Relaxed point defects in BaBiO2Cl (Cmcm)

Each is one defect in a periodic cell, named by the atoms that it adds and removes. Nearby atoms may have rearranged, and its site needn't be the most stable one. Unless it was free, the lattice is the bulk crystal's, which may come from another functional.

One O vacancy (Ba12Bi12Cl12O23, charge +2), loosely relaxed in r2SCAN:
59
Lattice="0 0 -11.4259 8.8774 -6.5344 -5.7129 -8.8774 -6.5344 -5.7129" pbc="T T T"
Bi -0.113 -11.898 -21.194
Cl -0.004 -9.89 -18.582
O -4.412 -6.539 -17.138
O 1.662 -6.541 -17.139
O 8.06 -6.537 -17.14
Cl 2.979 -9.853 -15.758
Bi -0.03 -12.088 -15.733
Cl -2.939 -9.859 -15.671
Ba -0.005 -8.083 -15.718
Ba 5.955 -8.095 -15.698
Bi -3.019 -5.564 -15.706
Bi 2.995 -5.547 -15.716
Ba -5.849 -8.226 -15.625
O -7.565 -6.532 -14.417
O -4.314 -6.593 -14.27
O 4.304 -6.556 -14.285
O -1.639 -6.523 -14.292
O 1.621 -6.514 -14.294
O 7.48 -6.418 -14.223
Cl 0.034 -9.8 -12.877
Bi 2.928 -7.521 -12.867
Ba -5.874 -4.968 -12.859
Ba 0.005 -4.977 -12.857
Cl -2.865 -3.109 -12.865
Bi -2.924 -7.541 -12.842
Ba 5.815 -4.913 -12.79
Cl 2.903 -3.127 -12.829
O -7.547 -6.529 -11.432
O -4.271 -6.541 -11.425
O -1.597 -6.529 -11.43
O 1.599 -6.541 -11.426
O 4.259 -6.531 -11.432
O 7.521 -6.542 -11.426
Ba 5.813 -8.159 -10.072
Cl -2.862 -9.96 -9.992
Cl 2.904 -9.946 -10.027
Ba -5.881 -8.104 -9.993
Ba 0.001 -8.091 -9.999
Bi 2.925 -5.551 -9.991
Bi -2.929 -5.53 -10.011
Cl 0.034 -3.272 -9.978
O 7.473 -6.651 -8.626
O -1.643 -6.552 -8.568
O 1.619 -6.555 -8.557
O -4.318 -6.479 -8.579
O 4.302 -6.52 -8.58
O -7.574 -6.541 -8.445
Ba 5.949 -4.975 -7.159
Ba -5.849 -4.848 -7.228
Cl -2.946 -3.213 -7.189
Bi -3.021 -7.508 -7.148
Bi 2.996 -7.524 -7.142
Ba -0.006 -4.99 -7.137
Cl 2.982 -3.222 -7.095
Bi -0.024 -0.986 -7.125
O -1.692 -6.533 -5.717
O 4.364 -6.533 -5.718
Cl -0.004 -3.187 -4.279
Bi -0.118 -1.177 -1.662

One O vacancy (Ba12Bi12Cl12O23, charge +1, atomic moments summing to 0.6 μB), loosely relaxed in r2SCAN:
59
Lattice="0 0 -11.4259 8.8774 -6.5344 -5.7129 -8.8774 -6.5344 -5.7129" pbc="T T T"
Bi -0.009 -12.079 -21.38
Cl 0.009 -9.81 -18.573
O -4.385 -6.539 -17.14
O 1.621 -6.541 -17.139
O 7.588 -6.541 -17.136
Bi -0.009 -12.081 -15.728
Cl -2.953 -9.855 -15.693
Cl 2.966 -9.846 -15.74
Ba -5.845 -8.217 -15.654
Ba -0.01 -8.094 -15.714
Ba 5.907 -8.108 -15.703
Bi -3.004 -5.556 -15.705
Bi 2.96 -5.542 -15.716
O -7.512 -6.603 -14.358
O -4.305 -6.586 -14.28
O -1.63 -6.523 -14.289
O 1.617 -6.526 -14.284
O 4.3 -6.528 -14.285
O 7.55 -6.464 -14.268
Cl 0.017 -9.806 -12.857
Bi 2.954 -7.514 -12.859
Ba -5.896 -4.976 -12.868
Ba 0.002 -4.958 -12.861
Cl -2.946 -3.203 -12.852
Bi -2.929 -7.535 -12.845
Ba 5.891 -4.937 -12.836
Cl 2.942 -3.177 -12.845
O -7.538 -6.532 -11.433
O -4.274 -6.539 -11.427
O -1.594 -6.531 -11.43
O 1.615 -6.539 -11.425
O 4.292 -6.532 -11.429
O 7.53 -6.544 -11.426
Cl -2.938 -9.873 -10.002
Cl 2.944 -9.895 -10.015
Ba -5.896 -8.095 -9.992
Ba 0.001 -8.112 -9.995
Ba 5.891 -8.136 -10.017
Bi 2.952 -5.557 -9.995
Bi -2.931 -5.536 -10.012
Cl 0.019 -3.266 -9.998
O -1.631 -6.551 -8.572
O 7.551 -6.604 -8.58
O -4.306 -6.485 -8.573
O 1.617 -6.543 -8.565
O 4.3 -6.547 -8.574
O -7.511 -6.469 -8.51
Bi -3.002 -7.516 -7.151
Ba 5.909 -4.966 -7.153
Ba -5.846 -4.854 -7.206
Cl -2.953 -3.217 -7.16
Bi 2.961 -7.532 -7.14
Ba -0.009 -4.978 -7.141
Cl 2.971 -3.225 -7.118
Bi -0.005 -0.992 -7.131
O -1.678 -6.533 -5.717
O 4.306 -6.534 -5.716
Cl 0.013 -3.263 -4.286
Bi 0.001 -0.988 -1.472

One Cl vacancy (Ba12Bi12Cl11O24, charge +1), loosely relaxed in r2SCAN:
59
Lattice="0 0 -11.4259 8.8774 -6.5344 -5.7129 -8.8774 -6.5344 -5.7129" pbc="T T T"
Bi 0.001 -12.103 -21.431
Cl 0.001 -9.766 -18.594
O -7.535 -6.572 -17.137
O -1.598 -6.551 -17.135
O 1.601 -6.559 -17.133
O 7.538 -6.578 -17.136
Bi 0.001 -12.08 -15.717
Cl -2.964 -9.86 -15.72
Cl 2.971 -9.86 -15.72
Ba 0.001 -8.163 -15.715
Ba -5.822 -8.054 -15.717
Ba 5.827 -8.057 -15.718
Bi -2.922 -5.533 -15.715
Bi 2.924 -5.537 -15.716
O -7.535 -6.574 -14.299
O -1.598 -6.556 -14.301
O 1.599 -6.554 -14.297
O 7.539 -6.575 -14.298
O -4.269 -6.497 -14.277
O 4.273 -6.502 -14.285
Bi -2.945 -7.516 -12.852
Bi 2.949 -7.51 -12.854
Ba -5.925 -4.955 -12.866
Ba 0.003 -5.001 -12.928
Ba 5.929 -4.955 -12.871
Cl 0 -9.764 -12.838
Cl -2.885 -3.216 -12.811
Cl 2.886 -3.22 -12.808
O -7.537 -6.536 -11.433
O -4.304 -6.533 -11.426
O -1.62 -6.5 -11.432
O 1.62 -6.508 -11.427
O 4.308 -6.523 -11.432
O 7.541 -6.541 -11.433
Cl -2.975 -9.837 -10.008
Cl 2.981 -9.837 -10.004
Ba -5.916 -8.116 -10
Ba 0.001 -8.101 -10.003
Ba 5.919 -8.117 -10.005
Bi -2.993 -5.534 -10.002
Bi 2.991 -5.537 -10.005
O -7.538 -6.538 -8.578
O -4.304 -6.528 -8.575
O -1.619 -6.505 -8.58
O 1.619 -6.501 -8.575
O 4.306 -6.53 -8.581
O 7.54 -6.537 -8.575
Bi -2.944 -7.515 -7.155
Bi 2.946 -7.515 -7.158
Cl -2.885 -3.22 -7.197
Cl 2.885 -3.219 -7.195
Ba -5.926 -4.956 -7.142
Ba 0.001 -5.002 -7.081
Ba 5.932 -4.954 -7.144
Bi 0.003 -0.997 -7.131
O -4.267 -6.501 -5.725
O 4.271 -6.497 -5.731
Cl 0.003 -3.298 -4.295
Bi 0.002 -0.996 -1.452

One Cl vacancy (Ba12Bi12Cl11O24, charge -1), loosely relaxed in r2SCAN:
59
Lattice="0 0 -11.4259 8.8774 -6.5344 -5.7129 -8.8774 -6.5344 -5.7129" pbc="T T T"
Bi 0.008 -12.078 -21.432
Cl -0.005 -9.786 -18.576
O -4.298 -6.527 -17.129
O 4.313 -6.542 -17.14
Bi -0.003 -12.112 -15.717
Cl -2.93 -9.829 -15.715
Cl 2.943 -9.831 -15.72
Ba -5.912 -8.115 -15.72
Ba 0.004 -8.095 -15.716
Ba 5.931 -8.117 -15.712
Bi 2.961 -5.553 -15.721
Bi -2.949 -5.539 -15.712
O -7.526 -6.532 -14.297
O -4.301 -6.535 -14.297
O -1.618 -6.527 -14.28
O 1.626 -6.532 -14.285
O 4.311 -6.535 -14.303
O 7.542 -6.525 -14.291
Cl -0.002 -9.784 -12.857
Bi 2.981 -7.524 -12.855
Cl -2.989 -3.193 -12.869
Cl 2.968 -3.243 -12.895
Bi -2.973 -7.531 -12.85
Ba -5.906 -4.966 -12.849
Ba 0.008 -4.953 -12.835
Ba 5.91 -4.967 -12.85
O -4.268 -6.512 -11.451
O -1.597 -6.554 -11.445
O 1.597 -6.571 -11.446
O 7.532 -6.564 -11.437
O -7.53 -6.545 -11.439
O 4.27 -6.502 -11.448
Cl -2.947 -9.859 -10.005
Cl 2.951 -9.862 -10.004
Ba -5.871 -8.068 -10.003
Ba -0.001 -8.112 -10.004
Ba 5.867 -8.071 -10.005
Bi -2.834 -5.472 -10.002
Bi 2.829 -5.481 -10.006
O -1.599 -6.556 -8.56
O 1.594 -6.566 -8.563
O 7.525 -6.559 -8.571
O -7.534 -6.55 -8.578
O -4.28 -6.518 -8.551
O 4.259 -6.497 -8.567
Bi -2.975 -7.523 -7.151
Bi 2.979 -7.535 -7.162
Ba -5.91 -4.966 -7.16
Ba 0.007 -4.951 -7.172
Ba 5.912 -4.968 -7.161
Bi 0.005 -1.015 -7.176
Cl -2.986 -3.224 -7.12
Cl 2.973 -3.217 -7.128
O -7.526 -6.532 -5.717
O -1.617 -6.519 -5.721
O 1.628 -6.539 -5.727
O 7.538 -6.529 -5.715
Cl -0.002 -3.277 -4.29
Bi 0 -1.01 -1.407

One Cl vacancy (Ba12Bi12Cl11O24, charge -2, atomic moments summing to 0.5 μB), loosely relaxed in r2SCAN:
59
Lattice="0 0 -11.4259 8.8774 -6.5344 -5.7129 -8.8774 -6.5344 -5.7129" pbc="T T T"
Bi -0.002 -12.04 -21.431
Cl 0.003 -9.775 -18.567
O 4.319 -6.553 -17.135
Bi -0.011 -12.099 -15.716
Cl -2.956 -9.796 -15.718
Cl 2.954 -9.783 -15.719
Ba -5.937 -8.1 -15.729
Ba -0.009 -8.079 -15.716
Ba 5.961 -8.116 -15.711
Bi 2.972 -5.552 -15.719
Bi -2.957 -5.526 -15.714
O -7.53 -6.516 -14.304
O -4.307 -6.537 -14.298
O -1.624 -6.511 -14.281
O 1.629 -6.534 -14.282
O 4.32 -6.542 -14.305
O 7.554 -6.526 -14.285
Cl 0 -9.772 -12.861
Bi -2.986 -7.535 -12.854
Bi 2.987 -7.532 -12.854
Cl 3.017 -3.327 -12.92
Cl -3.024 -3.213 -12.87
Ba -5.917 -4.985 -12.848
Ba 0.001 -4.953 -12.824
Ba 5.933 -4.979 -12.847
O -4.278 -6.518 -11.456
O 4.279 -6.506 -11.455
O 1.595 -6.576 -11.448
O 7.541 -6.57 -11.437
O -7.536 -6.549 -11.441
O -1.608 -6.55 -11.444
Cl -2.96 -9.821 -10.007
Cl 2.971 -9.802 -10.004
Ba -5.881 -8.058 -10.005
Ba -0.018 -8.103 -10.002
Ba 5.89 -8.056 -10.002
Bi -2.842 -5.457 -10.002
Bi 2.823 -5.475 -10.005
O -7.54 -6.562 -8.575
O 1.591 -6.571 -8.561
O 7.535 -6.551 -8.569
O -4.286 -6.527 -8.55
O -1.609 -6.546 -8.559
O 4.27 -6.501 -8.557
Bi -2.989 -7.536 -7.151
Bi 2.983 -7.536 -7.16
Ba -5.921 -4.984 -7.167
Ba -0.003 -4.954 -7.181
Ba 5.929 -4.98 -7.162
Bi 0.022 -1.046 -7.19
Cl 3.016 -3.29 -7.113
Cl -3.022 -3.243 -7.118
O -7.54 -6.509 -5.721
O -4.305 -6.524 -5.707
O -1.626 -6.512 -5.721
O 1.628 -6.537 -5.728
O 7.544 -6.529 -5.709
Cl 0.033 -3.286 -4.29
Bi 0.009 -1.052 -1.392

One Ba vacancy (Ba11Bi12Cl12O24, charge -2), loosely relaxed in r2SCAN:
59
Lattice="0 0 -11.4259 8.8774 -6.5344 -5.7129 -8.8774 -6.5344 -5.7129" pbc="T T T"
Bi 0.002 -11.999 -21.425
Cl -0.001 -9.932 -18.438
O -1.589 -6.585 -17.146
O 1.59 -6.596 -17.14
Bi -0.001 -12.094 -15.713
Cl -2.961 -9.847 -15.713
Cl 2.966 -9.848 -15.719
Ba -0.001 -8.158 -15.712
Ba -5.899 -8.067 -15.712
Ba 5.9 -8.069 -15.709
Bi -2.916 -5.59 -15.716
Bi 2.914 -5.59 -15.714
O -1.59 -6.589 -14.29
O 1.59 -6.591 -14.285
O 4.263 -6.551 -14.265
O -7.537 -6.503 -14.3
O -4.263 -6.549 -14.262
O 7.54 -6.498 -14.292
Cl -0.002 -9.931 -12.987
Ba -5.916 -4.967 -12.851
Bi -2.925 -7.515 -12.792
Bi 2.928 -7.512 -12.788
Ba 0.003 -4.993 -12.815
Ba 5.917 -4.967 -12.849
Cl -2.949 -3.173 -12.838
Cl 2.948 -3.173 -12.84
O -1.734 -6.33 -11.484
O 1.734 -6.335 -11.478
O -7.537 -6.558 -11.435
O -4.372 -6.571 -11.413
O 4.376 -6.564 -11.414
O 7.538 -6.57 -11.428
Cl -3.189 -10.007 -9.998
Cl 3.188 -10.011 -10.003
Ba -5.936 -8.146 -10.004
Ba 5.934 -8.145 -10
Bi -3.044 -5.49 -10.002
Bi 3.045 -5.494 -10
Cl 0 -3.207 -10.005
O -7.537 -6.566 -8.574
O -4.374 -6.567 -8.587
O 4.379 -6.566 -8.589
O 7.537 -6.562 -8.566
O -1.73 -6.343 -8.533
O 1.732 -6.335 -8.524
Bi -2.927 -7.511 -7.215
Bi 2.931 -7.503 -7.214
Ba -5.915 -4.966 -7.154
Ba 0.002 -4.995 -7.194
Ba 5.916 -4.965 -7.15
Cl -2.949 -3.175 -7.16
Cl 2.949 -3.172 -7.163
Bi 0.002 -0.978 -7.166
O -4.264 -6.556 -5.736
O 4.265 -6.55 -5.735
O -7.537 -6.496 -5.708
O 7.54 -6.505 -5.7
Cl 0.002 -3.335 -4.288
Bi 0.002 -0.975 -1.409

One Ba vacancy (Ba11Bi12Cl12O24, charge -1, atomic moments summing to 0.9 μB), relaxed in r2SCAN:
59
Lattice="0 0 -11.4259 8.8774 -6.5344 -5.7129 -8.8774 -6.5344 -5.7129" pbc="T T T"
Bi 0.002 -11.997 -21.426
Cl -0.005 -9.92 -18.426
O -1.589 -6.582 -17.144
O 1.592 -6.59 -17.141
Bi 0.001 -12.102 -15.714
Cl -2.981 -9.852 -15.711
Cl 2.989 -9.852 -15.719
Ba 0.001 -8.169 -15.714
Ba -5.914 -8.072 -15.715
Ba 5.918 -8.073 -15.711
Bi -2.919 -5.588 -15.715
Bi 2.919 -5.589 -15.713
O -1.592 -6.589 -14.29
O 1.589 -6.585 -14.285
O 4.259 -6.556 -14.266
O -7.539 -6.5 -14.3
O -4.26 -6.55 -14.263
O 7.54 -6.491 -14.292
Cl 0 -9.918 -13
Ba -5.929 -4.956 -12.856
Ba 5.924 -4.956 -12.851
Bi -2.927 -7.502 -12.8
Bi 2.924 -7.503 -12.799
Ba -0.002 -4.968 -12.817
Cl -2.959 -3.178 -12.831
Cl 2.956 -3.18 -12.832
O -1.728 -6.335 -11.48
O 1.728 -6.335 -11.477
O -7.538 -6.56 -11.437
O -4.368 -6.569 -11.413
O 4.366 -6.573 -11.413
O 7.538 -6.567 -11.429
Cl -3.208 -10.012 -9.999
Cl 3.212 -10.014 -10.006
Ba -5.95 -8.159 -10.003
Ba 5.954 -8.159 -9.998
Bi -3.043 -5.517 -10.002
Bi 3.046 -5.517 -10.001
Cl 0.002 -3.222 -10.003
O -7.536 -6.566 -8.574
O -4.365 -6.571 -8.587
O 4.37 -6.569 -8.589
O 7.539 -6.56 -8.565
O -1.724 -6.342 -8.531
O 1.73 -6.336 -8.524
Bi -2.924 -7.503 -7.204
Bi 2.928 -7.501 -7.203
Ba -5.925 -4.957 -7.151
Ba 0 -4.969 -7.189
Cl -2.959 -3.18 -7.167
Cl 2.957 -3.18 -7.171
Bi -0.001 -0.972 -7.171
Ba 5.928 -4.955 -7.146
O -4.258 -6.554 -5.736
O 4.261 -6.554 -5.737
O -7.538 -6.492 -5.709
O 7.543 -6.498 -5.701
Cl 0.004 -3.353 -4.289
Bi 0.002 -0.971 -1.406

One Bi vacancy (Ba12Bi11Cl12O24, charge -3), loosely relaxed in r2SCAN:
59
Lattice="0 0 -11.4259 8.8774 -6.5344 -5.7129 -8.8774 -6.5344 -5.7129" pbc="T T T"
Cl -0.001 -9.616 -18.584
Bi 0.009 -12.001 -15.711
Cl -2.963 -9.793 -15.714
Cl 2.969 -9.789 -15.708
Ba -0.001 -8.106 -15.712
Ba -6.054 -8.034 -15.71
Ba 6.043 -8.042 -15.714
Bi -2.947 -5.518 -15.711
Bi 2.941 -5.517 -15.711
O -4.281 -6.496 -14.291
O -1.606 -6.533 -14.284
O 1.605 -6.533 -14.278
O 4.278 -6.499 -14.301
O -7.386 -6.702 -14.105
O 7.375 -6.722 -14.103
Bi -2.985 -7.506 -12.866
Bi 2.989 -7.506 -12.866
Ba -6.037 -4.991 -12.929
Ba 0.001 -4.955 -12.851
Ba 6.041 -4.996 -12.936
Cl -2.997 -3.346 -12.901
Cl 2.997 -3.337 -12.892
Cl 0.001 -9.616 -12.842
O -7.544 -6.46 -11.377
O -4.323 -6.528 -11.428
O -1.634 -6.529 -11.424
O 1.639 -6.534 -11.419
O 4.327 -6.516 -11.436
O 7.557 -6.456 -11.379
Cl -3.01 -9.714 -10.002
Cl 3.017 -9.706 -9.998
Ba 0.003 -8.119 -9.999
Ba -6.01 -8.045 -9.996
Ba 6.017 -8.04 -9.999
Bi -2.994 -5.539 -9.998
Bi 2.999 -5.537 -9.999
Cl 0.002 -3.462 -9.997
O -7.543 -6.461 -8.619
O -4.323 -6.521 -8.56
O -1.634 -6.536 -8.578
O 1.639 -6.529 -8.572
O 4.328 -6.524 -8.568
O 7.558 -6.456 -8.619
Bi 0.001 -0.992 -7.203
Bi -2.985 -7.508 -7.131
Bi 2.989 -7.506 -7.131
Ba -6.038 -4.994 -7.064
Ba 0.001 -4.956 -7.147
Ba 6.043 -4.995 -7.066
Cl -2.998 -3.345 -7.101
Cl 2.997 -3.337 -7.103
O -7.389 -6.7 -5.887
O 7.372 -6.723 -5.898
O -4.281 -6.505 -5.697
O -1.607 -6.528 -5.719
O 1.605 -6.537 -5.714
O 4.278 -6.487 -5.705
Cl 0.002 -3.439 -4.286
Bi 0.003 -0.991 -1.368

One Bi vacancy (Ba12Bi11Cl12O24, charge -2, atomic moments summing to 0.9 μB), loosely relaxed in r2SCAN:
59
Lattice="0 0 -11.4259 8.8774 -6.5344 -5.7129 -8.8774 -6.5344 -5.7129" pbc="T T T"
Cl 0 -9.64 -18.564
Bi 0.005 -12.047 -15.711
Cl -2.96 -9.82 -15.714
Cl 2.966 -9.818 -15.71
Ba -0.001 -8.096 -15.711
Ba 6.017 -8.054 -15.714
Ba -6.024 -8.049 -15.709
Bi -2.962 -5.516 -15.711
Bi 2.958 -5.515 -15.712
O -4.301 -6.496 -14.288
O -1.622 -6.525 -14.287
O 1.621 -6.524 -14.28
O 4.3 -6.5 -14.297
O -7.439 -6.674 -14.127
O 7.431 -6.687 -14.127
Cl 0.001 -9.64 -12.86
Bi -2.986 -7.502 -12.863
Bi 2.989 -7.503 -12.864
Ba -6.016 -4.965 -12.91
Ba 0.002 -4.964 -12.852
Ba 6.019 -4.966 -12.916
Cl -2.99 -3.303 -12.882
Cl 2.991 -3.3 -12.877
O -7.54 -6.506 -11.392
O -4.321 -6.515 -11.431
O -1.631 -6.534 -11.425
O 1.635 -6.541 -11.42
O 4.325 -6.505 -11.439
O 7.549 -6.503 -11.395
Cl -3.016 -9.736 -10.001
Cl 3.021 -9.73 -9.998
Ba -5.963 -8.071 -9.996
Ba 0.002 -8.136 -9.999
Ba 5.968 -8.068 -10
Bi -2.981 -5.539 -9.998
Bi 2.985 -5.537 -10
Cl 0.001 -3.425 -9.998
O -7.54 -6.505 -8.603
O -4.321 -6.507 -8.558
O -1.631 -6.541 -8.578
O 1.635 -6.534 -8.572
O 4.325 -6.512 -8.567
O 7.549 -6.503 -8.603
Bi 0.001 -1.024 -7.168
Bi -2.986 -7.504 -7.134
Bi 2.989 -7.502 -7.135
Ba -6.016 -4.965 -7.083
Ba 0.001 -4.965 -7.146
Ba 6.018 -4.966 -7.086
Cl -2.989 -3.306 -7.117
Cl 2.99 -3.296 -7.118
O -7.44 -6.673 -5.866
O 7.429 -6.686 -5.872
O -4.301 -6.506 -5.7
O -1.622 -6.521 -5.716
O 1.622 -6.529 -5.712
O 4.299 -6.489 -5.709
Cl 0.001 -3.405 -4.285
Bi 0.001 -1.022 -1.401

One interstitial O atom (Ba12Bi12Cl12O25, charge -2), loosely relaxed in r2SCAN:
61
Lattice="0 0 -11.4259 8.8774 -6.5344 -5.7129 -8.8774 -6.5344 -5.7129" pbc="T T T"
Bi -0.025 -12.087 -21.46
Cl -0.008 -9.794 -18.529
O -1.612 -6.531 -17.096
O 1.585 -6.506 -17.04
Ba -5.975 -8.209 -15.828
Bi 0.012 -12.058 -15.743
Cl 2.931 -9.896 -15.73
Cl -2.887 -9.826 -15.718
Ba 5.798 -8.034 -15.734
Bi -2.954 -5.54 -15.693
Bi 2.907 -5.46 -15.666
Ba 0.016 -8.044 -15.636
O -7.563 -6.562 -14.34
O -4.275 -6.58 -14.306
O 4.281 -6.476 -14.308
O 7.509 -6.506 -14.289
O -1.587 -6.468 -14.242
O 1.63 -6.47 -14.186
Cl 3.395 -2.97 -13.219
Cl 0.014 -9.795 -12.85
Bi 3.01 -7.568 -12.866
Ba -5.896 -4.979 -12.928
Ba 5.905 -4.95 -12.861
Bi -2.896 -7.488 -12.85
Cl -2.943 -3.288 -12.826
Ba 0.192 -4.855 -12.588
O 4.372 -6.595 -11.535
O -7.538 -6.478 -11.498
O -4.262 -6.485 -11.478
O 1.664 -6.757 -11.363
O -1.575 -6.509 -11.376
O 7.544 -6.523 -11.422
O 1.904 -3.904 -10.882
Cl -2.839 -9.864 -10.075
Ba -5.888 -8.045 -10.121
Cl 2.927 -9.91 -10.007
Ba 5.901 -8.114 -9.988
Bi -2.931 -5.492 -9.993
Bi 2.932 -5.534 -10.042
Ba 0.011 -8.114 -9.923
Cl -0.603 -3.233 -9.666
O -7.527 -6.552 -8.626
O -4.287 -6.527 -8.601
O 7.563 -6.507 -8.584
O -1.607 -6.475 -8.548
O 1.588 -6.547 -8.459
O 4.457 -6.811 -8.386
Bi -2.96 -7.506 -7.153
Ba -5.911 -4.98 -7.168
Ba 5.861 -5 -7.19
Cl 2.953 -3.197 -7.169
Bi -0.024 -0.981 -7.177
Bi 2.957 -7.537 -7.092
Ba 0.015 -4.96 -7.092
Cl -3.08 -3.242 -7.084
O -7.56 -6.511 -5.772
O 7.517 -6.554 -5.736
O -4.29 -6.52 -5.736
O 4.231 -6.425 -5.678
Cl 0.019 -3.266 -4.236
Bi -0.002 -0.987 -1.468

One interstitial O atom (Ba12Bi12Cl12O25, charge -1, atomic moments summing to 0.9 μB), loosely relaxed in r2SCAN:
61
Lattice="0 0 -11.4259 8.8774 -6.5344 -5.7129 -8.8774 -6.5344 -5.7129" pbc="T T T"
Bi 0.001 -12.081 -21.456
Cl 0.007 -9.764 -18.52
O -1.606 -6.515 -17.103
O 1.597 -6.528 -17.076
Ba -5.924 -8.173 -15.776
Bi -0.006 -12.054 -15.743
Cl -2.906 -9.834 -15.717
Cl 2.931 -9.846 -15.74
Ba 5.832 -8.025 -15.736
Bi -2.939 -5.516 -15.695
Bi 2.921 -5.471 -15.685
Ba -0.01 -8.045 -15.644
O -7.546 -6.559 -14.332
O -4.258 -6.556 -14.307
O 4.285 -6.477 -14.312
O 7.525 -6.491 -14.289
O 1.634 -6.476 -14.206
O -1.572 -6.428 -14.225
Cl 3.251 -3.04 -13.168
Cl 0.008 -9.782 -12.857
Bi 3.001 -7.603 -12.919
Ba -5.9 -4.973 -12.919
Ba 5.91 -4.942 -12.859
Bi -2.891 -7.468 -12.847
Cl -2.98 -3.209 -12.849
Ba 0.184 -4.88 -12.602
O 4.347 -6.626 -11.524
O -7.55 -6.476 -11.488
O -4.259 -6.477 -11.471
O 1.647 -6.814 -11.391
O -1.571 -6.491 -11.371
O 7.532 -6.534 -11.426
O 1.997 -3.997 -10.621
Ba -5.898 -8.039 -10.101
Cl -2.893 -9.864 -10.047
Cl 2.954 -9.867 -10.004
Ba 5.948 -8.142 -10.001
Bi 2.947 -5.737 -10.02
Bi -2.939 -5.489 -9.984
Ba -0.045 -8.162 -9.94
Cl -0.563 -3.223 -9.79
O -7.547 -6.535 -8.618
O -4.293 -6.528 -8.591
O 7.538 -6.515 -8.584
O 4.357 -6.674 -8.497
O 1.593 -6.59 -8.493
O -1.614 -6.483 -8.544
Ba -5.917 -4.978 -7.16
Ba 5.899 -4.949 -7.177
Bi -0.017 -0.971 -7.177
Bi -2.964 -7.499 -7.139
Bi 2.948 -7.539 -7.068
Ba 0.013 -4.941 -7.134
Cl -3.042 -3.221 -7.109
Cl 2.974 -3.221 -7.141
O -7.546 -6.53 -5.757
O -4.283 -6.498 -5.73
O 7.529 -6.523 -5.74
O 4.256 -6.435 -5.721
Cl 0.019 -3.3 -4.245
Bi -0.007 -0.979 -1.463

One interstitial Cl atom (Ba12Bi12Cl13O24, charge +1), loosely relaxed in r2SCAN:
61
Lattice="0 0 -11.4259 8.8774 -6.5344 -5.7129 -8.8774 -6.5344 -5.7129" pbc="T T T"
Bi 0 -11.895 -21.767
Bi -0.001 -12.864 -18.614
Cl 0.003 -9.976 -18.609
O -4.32 -6.665 -17.163
O -1.637 -6.672 -17.192
O 1.641 -6.684 -17.188
O 4.324 -6.66 -17.165
Bi -2.951 -5.657 -15.766
Bi 2.952 -5.658 -15.766
Cl -2.994 -9.867 -15.724
Cl 2.996 -9.871 -15.724
Ba -0.001 -8.165 -15.742
Ba -6.001 -8.143 -15.658
Ba 6.007 -8.143 -15.653
Bi 0 -11.905 -15.461
O -7.487 -6.135 -14.411
O 7.488 -6.125 -14.409
O -1.635 -6.652 -14.332
O 1.638 -6.654 -14.327
O -4.311 -6.6 -14.312
O 4.314 -6.604 -14.316
Cl -0.003 -9.872 -12.901
Bi -2.981 -7.632 -12.9
Bi 2.986 -7.635 -12.898
Ba 0.004 -5.095 -12.906
Ba -5.607 -4.81 -12.9
Ba 5.615 -4.81 -12.902
Cl -2.862 -3.136 -12.905
Cl 2.864 -3.139 -12.9
O 1.638 -6.653 -11.468
O -4.311 -6.603 -11.485
O -1.635 -6.646 -11.472
O 4.313 -6.597 -11.489
O -7.485 -6.141 -11.393
O 7.492 -6.142 -11.386
Cl 0.006 -3.46 -10.238
Cl -2.99 -9.866 -10.078
Cl 2.987 -9.869 -10.079
Ba 0 -8.161 -10.056
Ba -6.001 -8.148 -10.141
Ba 6.007 -8.143 -10.146
Bi -2.952 -5.654 -10.034
Bi 2.954 -5.654 -10.035
O -4.319 -6.663 -8.638
O -1.636 -6.669 -8.607
O 1.641 -6.67 -8.604
O 4.324 -6.664 -8.643
O -7.545 -6.588 -8.608
O 7.543 -6.579 -8.599
Bi -3.005 -7.635 -7.187
Bi 3.013 -7.635 -7.189
Ba 0.007 -5.172 -7.178
Ba -5.843 -5.049 -7.189
Ba 5.84 -5.043 -7.188
Cl -3.136 -3.379 -7.188
Cl 3.113 -3.373 -7.188
Cl -0.027 -2.185 -7.213
O -7.546 -6.577 -5.772
O 7.544 -6.58 -5.768
Cl 0.005 -3.474 -4.167
Bi -0.001 -1.101 -1.471

One interstitial Cl atom (Ba12Bi12Cl13O24, charge -1), loosely relaxed in r2SCAN:
61
Lattice="0 0 -11.4259 8.8774 -6.5344 -5.7129 -8.8774 -6.5344 -5.7129" pbc="T T T"
Bi 0.011 -12.045 -21.423
Cl 0.014 -9.766 -18.576
O -1.567 -6.568 -17.129
O 1.651 -6.644 -17.101
Bi 0.009 -12.06 -15.707
Cl -2.958 -9.847 -15.72
Cl 2.984 -9.844 -15.705
Ba 0.019 -8.204 -15.727
Ba 5.847 -8.007 -15.711
Ba -5.79 -7.93 -15.657
Bi -2.872 -5.53 -15.725
Bi 2.932 -5.548 -15.695
O -1.628 -6.683 -14.348
O 1.626 -6.611 -14.299
O -7.509 -6.483 -14.28
O 4.285 -6.499 -14.267
O 7.568 -6.507 -14.269
O -4.241 -6.391 -14.228
Cl 3.556 -3.128 -13.263
Ba -0.05 -5.143 -12.961
Cl 0.031 -9.758 -12.862
Bi -2.996 -7.543 -12.851
Bi 2.997 -7.572 -12.847
Ba 5.976 -4.992 -12.837
Ba -5.897 -4.898 -12.829
Cl -2.908 -3.221 -12.817
O -1.635 -6.577 -11.445
O 1.651 -6.599 -11.422
O 4.343 -6.588 -11.435
O 7.565 -6.56 -11.389
O -7.517 -6.451 -11.444
O -4.311 -6.534 -11.439
Cl 1.32 -3.319 -11.186
Cl -2.799 -9.87 -10.084
Ba -5.914 -8.062 -10.069
Cl 2.93 -9.859 -9.963
Ba 0.02 -8.119 -9.997
Ba 5.96 -8.119 -9.958
Bi 3.002 -5.589 -10.002
Bi -2.944 -5.542 -9.986
Cl -0.835 -3.328 -9.236
O -7.521 -6.525 -8.599
O -4.285 -6.544 -8.562
O -1.593 -6.549 -8.584
O 7.545 -6.484 -8.563
O 1.661 -6.583 -8.542
O 4.358 -6.596 -8.549
Bi -2.939 -7.541 -7.161
Ba -5.905 -4.96 -7.155
Ba 5.93 -4.943 -7.165
Cl 2.958 -3.217 -7.181
Bi 3.016 -7.555 -7.132
Ba 0.063 -5.07 -7.05
Bi 0.037 -0.97 -7.147
Cl -3.235 -3.162 -6.959
O -7.52 -6.477 -5.721
O -4.229 -6.48 -5.717
O 4.293 -6.455 -5.74
O 7.546 -6.506 -5.696
Cl 0.035 -3.329 -4.272
Bi 0.015 -0.964 -1.418
